Relaxed surfaces of CuAu3Zn2Si2Te8 (P-4)

Miller indices refer to the conventional cell with roughly a = 6.2 Å, c = 12.0 Å. A slab's termination, or an adsorbate's site, needn't be the most stable one. Unless it was free, the lattice is the bulk crystal's, which may come from another functional.

A (101) slab (6 Au, 2 Cu, 4 Si, 16 Te and 4 Zn atoms), relaxed in r2SCAN with the first 12 atoms held:
32
Lattice="6.1678 0 0 0 13.4852 0 0 0 24.5672" pbc="T T F"
Au 3.084 3.922 10.536
Cu 0 10.664 10.536
Te 4.567 8.738 11.148
Te 1.448 1.853 11.154
Au 3.084 13.243 11.862
Au 0 6.675 11.952
Te 1.425 11.207 12.615
Te 4.58 4.558 12.703
Zn 0 2.511 13.279
Zn 3.084 9.254 13.279
Te 4.72 0.4 13.979
Te 1.6 7.221 14.098
Te 1.41 0.673 7.214
Te 4.382 7.423 7.223
Te 4.628 3.192 8.378
Zn 5.653 5.578 8.471
Te 1.457 9.985 8.512
Zn 2.611 12.3 8.5
Si 6.154 1.31 9.123
Si 3.036 8.117 9.172
Te 4.791 12.702 9.828
Te 1.61 6.083 9.873
Si 6.15 11.84 14.633
Si 3.069 5.189 14.664
Te 1.75 3.076 15.274
Te 4.828 9.709 15.257
Cu 5.808 7.286 15.633
Au 2.798 0.359 15.732
Au 6.092 4.515 16.375
Au 2.907 10.95 16.429
Te 4.058 5.998 16.887
Te 0.902 12.496 16.947

A (101) slab (12 Au, 4 Cu, 8 Si, 32 Te and 8 Zn atoms), relaxed in r2SCAN with the first 22 atoms held:
64
Lattice="12.3356 0 0 0 13.4852 0 0 0 25.2298" pbc="T T F"
Au 3.084 1.101 11.199
Au 9.252 1.101 11.199
Cu 0 7.843 11.199
Cu 6.168 7.843 11.199
Te 4.567 5.917 11.811
Te 10.735 5.917 11.811
Te 1.448 12.517 11.817
Te 7.616 12.517 11.817
Au 3.084 10.422 12.525
Au 9.252 10.422 12.525
Au 0 3.854 12.615
Au 6.168 3.854 12.615
Te 1.425 8.386 13.277
Te 7.593 8.386 13.277
Te 4.58 1.737 13.366
Te 10.748 1.737 13.366
Zn 3.084 6.433 13.941
Zn 9.252 6.433 13.941
Zn 0 13.175 13.941
Zn 6.168 13.175 13.941
Te 4.72 11.065 14.641
Te 10.888 11.065 14.641
Te 10.307 4.412 7.823
Te 4.393 4.596 7.825
Te 1.317 11.439 7.772
Te 7.592 11.342 7.853
Au 12.182 6.112 8.159
Te 10.756 0.35 9.014
Te 4.618 0.358 9.01
Zn 2.786 9.818 9.001
Zn 5.629 2.736 9.09
Zn 11.839 2.687 9.117
Te 7.606 7.192 9.147
Zn 8.796 9.501 9.161
Te 1.743 7.366 9.33
Si 3.111 5.242 9.825
Si 6.194 12.011 9.777
Si 12.314 11.994 9.795
Si 9.101 5.31 9.913
Te 7.738 3.229 10.511
Te 1.597 3.266 10.502
Te 4.83 9.924 10.493
Te 10.972 9.885 10.476
Te 7.827 4.338 14.734
Te 1.625 4.377 14.716
Si 3.003 2.294 15.322
Si 0.004 9.046 15.299
Si 6.131 9.027 15.289
Si 9.357 2.358 15.411
Te 7.941 0.257 15.903
Te 4.863 6.858 15.884
Te 11.008 6.917 15.909
Te 1.415 0.466 16.057
Cu 5.838 4.412 16.239
Cu 11.962 4.531 16.19
Au 2.617 11.574 16.171
Au 8.934 11.065 16.376
Au 6.091 1.669 16.991
Au 2.961 8.163 17.008
Au 9.082 8.164 17.061
Te 10.547 2.955 17.458
Te 4.058 3.153 17.492
Te 1.055 9.799 17.482
Te 7.061 9.676 17.593

A (102) slab (9 Au, 3 Cu, 6 Si, 24 Te and 6 Zn atoms), relaxed in r2SCAN with the first 16 atoms held:
48
Lattice="6.1678 0 0 0 17.204 0 0 0 25.2246" pbc="T T F"
Te 4.742 10.506 11.429
Te 4.567 6.338 11.483
Cu 0 8.359 11.517
Si 0 12.634 11.491
Te 4.72 14.737 11.508
Zn 0 16.961 11.517
Te 4.58 1.88 11.624
Au 0 4.127 11.588
Au 3.084 10.38 13.596
Te 1.448 12.592 13.593
Te 1.588 17.008 13.643
Si 3.084 1.873 13.694
Zn 3.084 6.148 13.667
Te 1.425 8.21 13.66
Au 3.084 14.75 13.667
Te 1.6 3.96 13.795
Te 4.785 2.247 6.677
Te 4.368 10.963 6.897
Te 4.398 15.327 6.986
Te 4.492 6.382 7.321
Au 5.717 8.909 7.821
Zn 5.866 4.282 7.93
Cu 5.343 13.09 7.87
Si 5.2 0.213 8.094
Au 3.497 1.748 9.072
Zn 3.263 10.548 9.168
Au 3.266 14.363 9.216
Te 1.259 17.097 9.224
Te 1.296 12.577 9.318
Te 1.78 4.053 9.436
Si 3.08 6.312 9.394
Te 1.609 8.4 9.485
Te 4.588 2.09 15.753
Te 4.713 6.071 15.757
Si 6.165 8.184 15.82
Te 4.695 10.285 15.803
Zn 6.16 12.417 15.787
Te 4.789 14.763 15.829
Au 0.14 0.028 15.968
Cu 0.262 4.118 16.006
Si 2.725 14.713 17.125
Zn 2.477 1.865 17.286
Au 2.515 5.831 17.321
Au 2.54 10.298 17.389
Te 1.546 12.7 17.943
Te 1.195 8.129 18.006
Te 1.693 16.703 18.16
Te 1.204 3.749 18.332

A (103) slab (12 Au, 4 Cu, 8 Si, 32 Te and 8 Zn atoms), relaxed in r2SCAN with the first 24 atoms held:
64
Lattice="6.1678 0 0 0 22.0496 0 0 0 27.3456" pbc="T T F"
Te 4.72 17.956 11.387
Te 1.6 6.939 11.529
Zn 3.084 9.11 11.829
Zn 0 20.135 11.829
Te 1.425 11.134 12.225
Te 4.58 0.147 12.348
Au 3.084 13.275 12.586
Au 0 2.357 12.751
Te 1.448 15.445 13.014
Te 4.567 4.546 13.079
Cu 0 6.522 13.507
Au 3.084 17.547 13.507
Te 4.742 8.644 13.839
Te 1.588 19.766 13.923
Si 0 10.72 14.314
Si 3.084 21.785 14.376
Te 4.72 12.78 14.741
Te 1.6 1.763 14.883
Zn 3.084 3.934 15.184
Zn 0 14.959 15.184
Te 1.425 5.958 15.58
Te 4.58 17.021 15.703
Au 3.084 8.099 15.94
Au 0 19.231 16.105
Te 1.421 8.239 6.971
Te 4.129 19.641 7.099
Te 4.704 1.564 7.565
Te 1.444 12.176 7.986
Si 2.488 9.955 8.255
Si 5.079 21.339 8.557
Te 1.342 16.277 8.829
Te 4.458 5.409 8.883
Zn 5.886 3.257 9.126
Au 3.318 18.085 9.062
Au 0.332 7.198 9.185
Zn 2.669 14.096 9.243
Te 1.153 20.822 9.573
Te 4.508 9.646 9.662
Au 3.451 0.631 9.86
Cu 0.01 11.604 10.093
Te 1.761 2.797 10.625
Te 4.835 13.776 10.558
Si 3.138 4.966 11.013
Si 0.029 15.94 10.975
Te 1.585 10.449 16.258
Te 4.619 21.494 16.4
Cu 0.171 1.439 17.036
Te 4.683 3.476 17.215
Te 1.725 14.468 17.183
Au 4.059 12.378 17.274
Si 6.102 5.597 17.662
Si 3.05 16.596 17.731
Te 4.864 7.834 18.04
Zn 5.866 10.46 18.015
Zn 2.561 21.229 17.971
Te 1.642 18.65 18.231
Au 2.491 3.015 18.71
Au 5.842 14.313 18.907
Cu 0.094 16.873 18.984
Au 2.937 6.661 19.247
Te 1.165 0.763 19.279
Te 4.769 11.895 19.756
Te 1.042 5.071 19.864
Te 4.113 16.182 19.969

A (110) slab (9 Au, 3 Cu, 6 Si, 24 Te and 6 Zn atoms), relaxed in r2SCAN with the first 16 atoms held:
48
Lattice="8.7226 0 0 0 11.992 0 0 0 25.328" pbc="T T F"
Te 4.238 1.433 11.491
Au 6.542 2.9 11.532
Si 2.181 2.961 11.532
Te 4.46 7.553 11.498
Si 6.542 9.031 11.532
Au 2.181 9.092 11.532
Te 0.124 1.433 11.573
Te 8.623 7.553 11.566
Te 2.147 4.439 13.614
Te 6.583 10.559 13.589
Cu 0 0 13.713
Zn 4.361 0 13.713
Zn 0 5.996 13.713
Au 4.361 5.996 13.713
Te 6.576 4.439 13.812
Te 2.14 10.559 13.837
Te 8.536 7.632 6.594
Te 4.638 1.62 6.998
Te 3.924 7.233 7.032
Te 8.59 1.427 7.259
Au 6.196 8.483 7.638
Au 2.259 2.432 7.791
Si 1.793 8.235 8.028
Si 6.573 2.432 8.423
Au 0.38 6.488 9.014
Te 2.38 10.404 9.108
Cu 5.228 0.673 9.303
Zn 4.559 6.062 9.329
Te 6.832 4.744 9.368
Te 6.625 10.504 9.446
Zn 0.221 11.841 9.377
Te 2.345 4.537 9.525
Te 8.702 1.488 15.827
Te 8.693 7.633 15.781
Te 4.43 1.479 15.875
Si 6.576 2.879 15.878
Te 4.294 7.57 15.94
Si 2.166 8.962 15.867
Au 2.305 3.407 16.153
Au 6.472 9.672 16.168
Zn 4.017 5.332 17.319
Au 0.374 5.579 17.377
Cu 4.534 11.416 17.367
Zn 8.402 11.417 17.416
Te 6.501 4.414 17.835
Te 2.163 10.424 17.888
Te 2.181 4.225 18.699
Te 6.441 10.46 18.704

A (110) slab (9 Au, 3 Cu, 6 Si, 24 Te and 6 Zn atoms), relaxed in r2SCAN with the first 16 atoms held:
48
Lattice="8.7226 0 0 0 11.992 0 0 0 25.328" pbc="T T F"
Te 4.238 1.433 11.491
Au 6.542 2.9 11.532
Si 2.181 2.961 11.532
Te 4.46 7.553 11.498
Si 6.542 9.031 11.532
Au 2.181 9.092 11.532
Te 0.124 1.433 11.573
Te 8.623 7.553 11.566
Te 2.147 4.439 13.614
Te 6.583 10.559 13.589
Cu 0 0 13.713
Zn 4.361 0 13.713
Zn 0 5.996 13.713
Au 4.361 5.996 13.713
Te 6.576 4.439 13.812
Te 2.14 10.559 13.837
Te 8.528 7.628 6.586
Te 4.658 1.602 6.982
Te 3.919 7.236 7.032
Te 8.628 1.428 7.242
Au 6.194 8.488 7.633
Au 2.295 2.445 7.788
Si 1.78 8.232 8.025
Si 6.602 2.45 8.363
Au 0.362 6.49 9.01
Te 2.368 10.398 9.106
Cu 5.287 0.735 9.318
Zn 4.556 6.063 9.326
Te 6.831 4.74 9.365
Te 6.612 10.511 9.447
Zn 0.211 11.841 9.374
Te 2.341 4.54 9.527
Te 8.706 1.493 15.821
Te 8.693 7.637 15.778
Te 4.429 1.485 15.872
Si 6.577 2.877 15.877
Te 4.299 7.57 15.94
Si 2.169 8.959 15.864
Au 2.298 3.413 16.16
Au 6.474 9.663 16.171
Zn 4.03 5.326 17.322
Au 0.376 5.585 17.377
Cu 4.528 11.416 17.363
Zn 8.416 11.418 17.408
Te 6.505 4.413 17.83
Te 2.162 10.423 17.885
Te 2.185 4.243 18.704
Te 6.444 10.486 18.697

A (110) slab (18 Au, 6 Cu, 12 Si, 48 Te and 12 Zn atoms), relaxed in r2SCAN with the first 48 atoms held:
96
Lattice="8.7226 0 0 0 23.984 0 0 0 27.426" pbc="T T F"
Te 4.238 1.433 11.491
Au 6.542 2.9 11.532
Si 2.181 2.961 11.532
Te 4.46 7.553 11.498
Si 6.542 9.031 11.532
Au 2.181 9.092 11.532
Te 4.238 13.425 11.491
Au 6.542 14.892 11.532
Si 2.181 14.953 11.532
Te 4.46 19.545 11.498
Si 6.542 21.023 11.532
Au 2.181 21.084 11.532
Te 0.124 1.433 11.573
Te 8.623 7.553 11.566
Te 0.124 13.425 11.573
Te 8.623 19.545 11.566
Te 2.147 4.439 13.614
Te 6.583 10.559 13.589
Te 2.147 16.431 13.614
Te 6.583 22.551 13.589
Cu 0 0 13.713
Zn 4.361 0 13.713
Zn 0 5.996 13.713
Au 4.361 5.996 13.713
Cu 0 11.992 13.713
Zn 4.361 11.992 13.713
Zn 0 17.988 13.713
Au 4.361 17.988 13.713
Te 6.576 4.439 13.812
Te 2.14 10.559 13.837
Te 6.576 16.431 13.812
Te 2.14 22.551 13.837
Te 4.485 1.433 15.935
Te 8.599 1.433 15.853
Au 2.181 2.9 15.894
Si 6.542 2.961 15.894
Te 0.099 7.553 15.86
Te 4.262 7.553 15.928
Si 2.181 9.031 15.894
Au 6.542 9.092 15.894
Te 4.485 13.425 15.935
Te 8.599 13.425 15.853
Au 2.181 14.892 15.894
Si 6.542 14.953 15.894
Te 0.099 19.545 15.86
Te 4.262 19.545 15.928
Si 2.181 21.023 15.894
Au 6.542 21.084 15.894
Te 8.405 7.482 6.585
Te 3.894 7.203 7.027
Te 8.597 1.273 7.18
Te 4.561 1.251 7.342
Si 6.576 2.622 7.68
Au 6.181 8.481 7.702
Au 2.196 2.373 7.816
Si 1.682 8.001 8.017
Te 2.069 10.386 8.843
Au 0.279 6.289 9.017
Te 6.456 16.024 8.974
Te 2.267 22.271 9.063
Te 6.775 4.547 9.33
Zn 4.57 6.025 9.309
Te 2.342 4.494 9.481
Te 6.297 10.513 9.491
Te 2.197 16.385 9.504
Te 6.542 22.437 9.479
Zn 0.197 23.701 9.5
Cu 4.276 23.737 9.5
Zn 0.01 11.414 9.977
Zn 4.627 17.385 10.007
Au 8.398 17.429 9.989
Cu 3.848 11.043 10.572
Cu 4.875 23.035 16.854
Au 0.324 5.437 17.437
Zn 4.096 5.393 17.419
Zn 8.713 23.406 17.449
Te 6.525 4.393 17.922
Te 2.181 10.445 17.947
Cu 4.446 11.745 17.926
Zn 8.526 11.709 17.926
Te 6.381 16.486 17.945
Te 2.426 22.505 17.935
Te 1.948 16.539 18.096
Zn 4.152 18.017 18.117
Te 6.456 10.279 18.363
Au 8.443 18.281 18.409
Te 2.267 4.032 18.452
Te 6.653 22.378 18.583
Si 7.041 19.993 19.409
Au 6.527 14.365 19.61
Si 2.147 14.614 19.746
Au 2.542 20.473 19.724
Te 4.162 13.243 20.084
Te 0.126 13.265 20.246
Te 4.829 19.195 20.399
Te 0.318 19.474 20.841
